Relaxed point defects in Ba3SnS (Pnma)

Each is one defect in a periodic cell, named by the atoms that it adds and removes. Nearby atoms may have rearranged, and its site needn't be the most stable one. Unless it was free, the lattice is the bulk crystal's, which may come from another functional.

One interstitial H atom (Ba72HS24Sn24, charge +1), loosely relaxed in r2SCAN+rVV10:
121
Lattice="8.6873 -11.774 -8.0874 -8.6873 -11.774 -8.0874 0 11.774 -16.1748" pbc="T T T"
S -4.331 -5.888 -28.303
Sn -0.65 -8.809 -28.111
Ba 1.659 -11.101 -26.803
Ba 1.708 -6.638 -26.755
Ba -2.68 -11.099 -25.764
Ba -2.696 -6.591 -25.752
Ba -0.342 -14.721 -25.155
Ba -0.342 -2.944 -25.128
Sn 3.691 -8.835 -24.465
S 0.001 -11.775 -24.263
S 0 -5.884 -24.275
S -8.681 -0.003 -24.259
Sn -3.681 -2.94 -24.11
Sn 4.993 -2.943 -24.074
Ba 0.34 -8.834 -23.369
Ba 2.684 -12.462 -22.758
Ba -6.005 -5.199 -22.753
Ba -6.005 -0.697 -22.754
Ba 2.675 -5.209 -22.746
Ba 2.674 -0.684 -22.746
Ba -1.67 -12.466 -21.731
Ba -1.661 -5.215 -21.722
Ba -1.659 -0.675 -21.722
Ba 7.027 -0.683 -21.725
Ba -4.004 -8.836 -21.099
Ba 4.689 -8.833 -21.111
Ba -3.997 2.936 -21.084
Ba 4.677 2.934 -21.094
Sn 0.652 -14.717 -20.415
Sn -8.029 -2.939 -20.425
Sn 0.652 -2.944 -20.442
S -4.341 -11.782 -20.211
S -4.341 -5.885 -20.219
S 4.348 -5.888 -20.219
S -4.342 -0.009 -20.217
S 4.348 -0.009 -20.217
Sn -0.648 -8.825 -20.016
Sn -0.645 2.939 -20.016
Ba -4.687 -2.946 -19.315
Ba 4 -2.947 -19.326
Ba 1.664 -11.092 -18.718
Ba -7.017 -6.575 -18.706
Ba 1.675 -6.577 -18.704
Ba 1.671 0.679 -18.702
Ba 1.67 5.198 -18.707
Ba -2.666 -11.085 -17.69
Ba -2.676 -6.569 -17.68
Ba 6.008 -6.576 -17.679
Ba -2.68 0.674 -17.672
Ba -2.667 5.195 -17.682
Ba -0.317 -14.717 -17.06
Ba -0.343 -2.945 -17.082
Ba -0.336 8.825 -17.053
Sn 3.697 -8.852 -16.36
Sn -4.985 -8.842 -16.367
Sn 3.69 2.934 -16.367
S 0.002 -17.661 -16.167
S 0.004 -11.771 -16.165
S 0.006 -5.879 -16.174
S 0.003 -0.009 -16.172
S 0.005 5.881 -16.17
Sn -3.684 -2.945 -15.971
Sn 4.997 -2.945 -15.98
Sn -3.647 -14.717 -15.919
Ba 0.345 -20.609 -15.294
Ba 0.342 -8.818 -15.291
Ba 0.348 2.936 -15.282
Ba 2.719 -17.074 -14.712
Ba 2.721 -12.359 -14.717
Ba -6.006 -5.197 -14.666
Ba 2.681 -5.191 -14.658
Ba 2.681 -0.693 -14.66
Ba -1.659 -17.003 -13.639
Ba -1.657 -12.428 -13.638
Ba -1.671 -5.188 -13.648
Ba 7.019 -5.193 -13.643
Ba -1.663 -0.693 -13.639
Ba -1.654 6.56 -13.628
Ba -4.006 -8.826 -13.011
Ba 4.694 -8.825 -13.001
Sn 0.767 -14.716 -12.368
Sn 0.654 -2.952 -12.305
S 4.335 -17.651 -12.124
S -4.329 -11.773 -12.126
S 4.333 -11.784 -12.125
S -4.341 -5.882 -12.13
S 4.345 -5.878 -12.124
S -4.342 0 -12.132
H -1.071 -14.721 -11.94
Sn -0.648 -8.86 -11.931
Sn 8.042 -8.839 -11.923
Sn -0.648 2.947 -11.93
Ba -4.728 -14.717 -11.274
Ba 4.039 -14.717 -11.215
Ba -4.686 -2.94 -11.234
Ba 4.01 -2.941 -11.205
Ba -7.016 -11.092 -10.617
Ba 1.709 -11.026 -10.577
Ba -7.024 -6.564 -10.632
Ba 1.656 -6.559 -10.635
Ba 1.666 0.682 -10.623
Ba -2.699 -11.071 -9.57
Ba 6.018 -11.09 -9.592
Ba -2.662 -6.579 -9.613
Ba 6.019 -6.568 -9.604
Ba -2.66 0.702 -9.612
Ba -0.37 -2.944 -8.96
Sn -4.993 -8.801 -8.273
Sn 3.7 -8.816 -8.283
S 0 -11.777 -8.098
S 0.003 -5.885 -8.088
S 0.004 -0.002 -8.086
S 0.002 5.886 -8.087
Sn -3.725 -2.947 -7.86
Ba 0.342 -8.826 -7.197
Ba 0.348 2.945 -7.196
Ba 2.687 -5.21 -6.581
Ba 2.688 -0.674 -6.583
Ba -1.67 -5.212 -5.553
Ba -1.668 -0.67 -5.554
Sn 0.629 -2.942 -4.244

One interstitial H atom (Ba72HS24Sn24, charge -1), relaxed in r2SCAN+rVV10:
121
Lattice="8.6873 -11.774 -8.0874 -8.6873 -11.774 -8.0874 0 11.774 -16.1748" pbc="T T T"
S -4.319 -5.884 -28.296
Sn -0.66 -8.859 -28.099
Ba 1.706 -11.071 -26.799
Ba 1.706 -6.634 -26.825
Ba -2.653 -11.091 -25.769
Ba -2.648 -6.603 -25.777
Ba -0.338 -2.992 -25.221
Ba -0.327 -14.722 -25.146
Sn 3.713 -8.853 -24.402
S 0.023 -11.783 -24.267
S 0.029 -5.913 -24.278
S 0.133 -0.125 -24.327
Sn 5.017 -2.988 -24.101
Sn -3.687 -2.954 -24.032
Ba 0.357 -8.842 -23.362
H -2.178 1.574 -23.021
Ba 2.697 -12.451 -22.751
Ba 2.698 -5.229 -22.758
Ba 2.728 -0.734 -22.765
Ba -6.002 -5.217 -22.735
Ba -6.03 -0.706 -22.737
Ba -1.619 -0.683 -21.777
Ba -1.659 -12.452 -21.728
Ba -1.646 -5.214 -21.738
Ba 7.028 -5.204 -21.73
Ba 7.036 -0.682 -21.723
Ba -3.787 2.861 -21.417
Ba -3.993 -8.841 -21.081
Ba 4.708 -8.841 -21.06
Ba 4.661 2.93 -21.092
Sn 0.64 -14.71 -20.41
Sn -8.021 -2.951 -20.413
Sn 0.684 -2.988 -20.393
S -4.323 0.025 -20.253
S -4.32 5.788 -20.277
S -4.331 -11.785 -20.202
S -4.326 -5.891 -20.212
S 4.362 -5.893 -20.21
S 4.367 -0.02 -20.209
Sn -0.646 -8.841 -20.003
Sn -0.568 2.965 -19.875
Ba -4.647 -2.931 -19.358
Ba 4.017 -2.956 -19.318
Ba 1.597 -18.299 -18.769
Ba 1.666 -11.103 -18.697
Ba -7.005 -6.573 -18.703
Ba 1.671 -6.564 -18.714
Ba 1.696 0.653 -18.69
Ba 1.717 5.233 -18.661
Ba -2.678 -11.098 -17.657
Ba -2.664 -6.566 -17.682
Ba 6.021 -6.587 -17.679
Ba -2.649 0.71 -17.717
Ba -2.66 5.161 -17.713
Ba -0.339 -2.95 -17.06
Ba -0.33 8.827 -17.069
Ba -0.38 -14.709 -17.042
Sn 3.704 -8.842 -16.386
Sn -4.975 -8.822 -16.334
Sn 3.724 2.928 -16.346
S -0.048 -17.647 -16.193
S -0.003 -11.775 -16.15
S -8.683 -5.889 -16.173
S 0.008 -5.888 -16.169
S 0.01 -0.013 -16.165
S 0.007 5.893 -16.158
S -0.002 11.769 -16.175
Sn -3.726 -14.706 -15.96
Sn 5.001 -2.954 -15.96
Sn -3.688 -2.94 -15.994
Ba 0.287 -20.591 -15.312
Ba 0.351 -8.83 -15.286
Ba 0.353 2.94 -15.31
Ba 2.692 -17.048 -14.728
Ba 2.681 -12.495 -14.666
Ba -5.994 -5.197 -14.685
Ba -5.991 -12.447 -14.59
Ba 2.672 -5.21 -14.646
Ba 2.683 -0.689 -14.648
Ba -1.668 -16.97 -13.645
Ba -1.647 -12.424 -13.571
Ba -1.663 -5.207 -13.634
Ba 7.008 -5.21 -13.642
Ba -1.659 -0.685 -13.638
Ba 4.665 -8.853 -13.016
Ba -4.005 -8.826 -12.938
Sn 0.678 -14.747 -12.385
Sn 0.65 -2.945 -12.309
S -4.354 -5.854 -12.151
S 4.357 -11.814 -12.144
S 4.332 -5.902 -12.123
S -4.333 -0.01 -12.113
S -4.305 -11.763 -12.031
Sn 8.001 -8.846 -11.957
Sn -0.644 -8.831 -11.929
Sn -0.618 2.925 -11.925
Ba 4.017 -14.778 -11.296
Ba -4.663 -14.705 -11.213
Ba 4.001 -2.955 -11.235
Ba -4.694 -2.936 -11.228
Ba 1.696 -11.094 -10.639
Ba -6.998 -11.023 -10.587
Ba 1.671 -6.614 -10.573
Ba 1.686 0.662 -10.596
Ba 6.003 -11.121 -9.602
Ba 5.981 -6.599 -9.595
Ba -2.686 -6.517 -9.619
Ba -2.655 0.654 -9.576
Ba -2.688 -10.976 -9.358
Ba -0.292 -2.976 -8.93
Sn -5.172 -8.639 -8.476
Sn 3.67 -8.869 -8.273
S 0.031 -0.017 -8.064
S -0.01 -5.952 -8.049
Sn -3.661 -2.947 -7.88
Ba 0.345 2.94 -7.203
Ba 0.205 -8.94 -7.113
Ba 2.671 -5.24 -6.555
Ba -1.639 -5.197 -5.529
Ba -1.641 -0.683 -5.535
Sn 0.677 -2.952 -4.239

One interstitial H atom (Ba72HS24Sn24, atomic moments summing to 0.4 μB), relaxed in r2SCAN+rVV10:
121
Lattice="8.6873 -11.774 -8.0874 -8.6873 -11.774 -8.0874 0 11.774 -16.1748" pbc="T T T"
Sn -0.664 -8.819 -28.066
Ba 1.673 -11.096 -26.798
Ba 1.721 -6.591 -26.815
Ba -2.72 -6.623 -25.774
Ba -0.551 -2.947 -25.534
Ba -0.345 -14.707 -25.149
Sn 3.687 -8.826 -24.478
S -0.015 -5.795 -24.362
S -0.007 -11.754 -24.269
Sn 5.02 -2.945 -24.058
Sn -3.739 -2.939 -23.997
Ba 0.322 -8.784 -23.437
Ba 2.641 -5.169 -22.776
Ba 2.641 -0.726 -22.781
Ba 2.662 -12.436 -22.746
Ba -6.031 -5.215 -22.732
Ba -6.032 -0.674 -22.732
Ba -1.672 -5.168 -21.785
Ba -1.665 -0.727 -21.778
Ba -1.666 -12.429 -21.728
Ba 7.013 -5.209 -21.722
Ba 7.009 -0.689 -21.729
Ba -3.987 -8.829 -21.104
Ba 4.661 -8.822 -21.112
Ba -3.975 2.927 -21.11
Ba 4.67 2.935 -21.125
Sn 0.638 -14.702 -20.393
Sn -8.046 -2.94 -20.416
Sn 0.634 -2.949 -20.379
S -4.342 -11.767 -20.214
S 4.327 -11.76 -20.209
S -4.332 -5.888 -20.227
S 4.321 -5.88 -20.236
S -4.329 -0.005 -20.223
S 4.323 -0.01 -20.244
S 4.319 5.867 -20.207
Sn -0.632 -8.836 -20.066
Sn -0.622 2.922 -20.074
Ba -4.682 -2.944 -19.346
Ba 3.985 -2.945 -19.325
Ba 1.646 -18.312 -18.684
Ba 1.642 -11.09 -18.688
Ba -7.018 -6.56 -18.71
Ba 1.651 -6.565 -18.715
Ba 1.658 0.654 -18.714
Ba 1.656 5.177 -18.705
Ba -2.679 -11.098 -17.66
Ba -2.666 -6.571 -17.703
Ba 5.998 -6.556 -17.692
Ba -2.678 0.679 -17.687
Ba 5.991 0.661 -17.692
Ba -2.663 5.185 -17.689
Ba -0.325 -14.709 -17.02
Ba -0.353 -2.948 -17.032
Ba -0.306 8.83 -17.04
Sn -4.99 -8.817 -16.381
Sn 3.685 -8.829 -16.374
Sn 3.678 2.909 -16.361
S -0.006 -23.53 -16.162
S -0.006 -5.896 -16.163
S 8.68 -5.876 -16.18
S -0.008 0.002 -16.164
S -0.004 5.872 -16.169
S -0.028 -17.649 -16.114
S -0.025 -11.767 -16.119
Sn -3.692 -14.719 -15.971
Sn -3.712 -2.933 -15.975
Sn 4.996 -2.937 -15.977
Ba 0.343 2.937 -15.267
Ba 0.318 -20.583 -15.247
Ba 0.326 -8.835 -15.248
Ba 2.731 -17.031 -14.708
Ba 2.734 -12.389 -14.718
Ba -6.021 -5.197 -14.659
Ba 2.681 -5.197 -14.672
Ba 2.681 -0.683 -14.668
Ba -1.69 -5.197 -13.643
Ba 7.019 -5.185 -13.641
Ba -1.684 -0.677 -13.635
Ba -1.667 -16.831 -13.527
Ba -1.664 -12.586 -13.528
Ba -4.013 -8.829 -13.022
Ba 4.717 -8.811 -13.021
Sn 1.004 -14.708 -12.553
Sn 0.638 -2.943 -12.335
S -4.373 -11.758 -12.118
S 4.387 -11.755 -12.148
S -4.361 -5.883 -12.128
S 4.348 -5.875 -12.132
Sn -0.666 -8.853 -11.89
Sn 8.054 -8.801 -11.939
Sn -0.663 2.955 -11.921
H -2.05 -14.713 -11.704
Ba 4.182 -14.716 -11.264
Ba 4.001 -2.934 -11.251
Ba -4.702 -14.717 -11.185
Ba -4.684 -2.934 -11.246
Ba -7.034 -11.064 -10.608
Ba 1.719 -11.08 -10.64
Ba 1.669 -6.574 -10.64
Ba 1.67 0.701 -10.631
Ba -2.725 -11.056 -9.592
Ba 6.026 -11.067 -9.601
Ba -2.672 -6.56 -9.614
Ba 6.002 -6.542 -9.572
Ba -2.666 0.701 -9.607
Ba -0.334 -2.948 -8.969
Sn -5.015 -8.795 -8.279
Sn 3.686 -8.836 -8.312
S -0.016 -11.875 -8.186
S 0.014 -5.909 -8.107
S 0.016 0.009 -8.104
Sn -3.672 -2.941 -7.896
Ba 0.335 -8.881 -7.272
Ba 0.35 2.957 -7.211
Ba 2.671 -5.216 -6.564
Ba 2.674 -0.687 -6.564
Ba -1.643 -5.24 -5.576
Ba -1.645 -0.667 -5.579
Sn 0.611 -2.949 -4.251
S -4.303 -5.904 -4.056
